Relaxed crystal structures

TlLa3O6 (Cmc21), relaxed in r2SCAN:
{"group": "Cmc2_1", "cell": {"a": 9.492, "b": 11.925, "c": 5.889}, "sites": [["Tl", "4a", 0, 0.1786, 0], ["La", "4a", 0, 0.3975, 0.4349], ["La", "8b", 0.1982, 0.1077, 0.483], ["O", "4a", 0, 0.0258, 0.1968], ["O", "4a", 0, 0.2198, 0.6543], ["O", "8b", 0.1595, 0.4855, 0.7106], ["O", "8b", 0.1617, 0.2645, 0.2049]]}

TlLa3O6 (Ia-3), relaxed in r2SCAN:
{"group": "Ia-3", "cell": {"a": 11.216}, "sites": [["Tl", "8b", 0.25, 0.25, 0.25], ["La", "24d", 0.9686, 0, 0.25], ["O", "48e", 0.3868, 0.1535, 0.3778]]}

TlLa3O6 (Ibca), no spin, relaxed in r2SCAN:
{"group": "Ibca", "cell": {"a": 11.379, "b": 10.996, "c": 11.317}, "sites": [["Tl", "8b", 0.25, 0.25, 0.25], ["La", "8c", 0.967, 0, 0.25], ["La", "8d", 0.25, 0.9702, 0], ["La", "8e", 0, 0.25, 0.9705], ["O", "16f", 0.3785, 0.1642, 0.3703], ["O", "16f", 0.3855, 0.3944, 0.1429], ["O", "16f", 0.1507, 0.3789, 0.389]]}
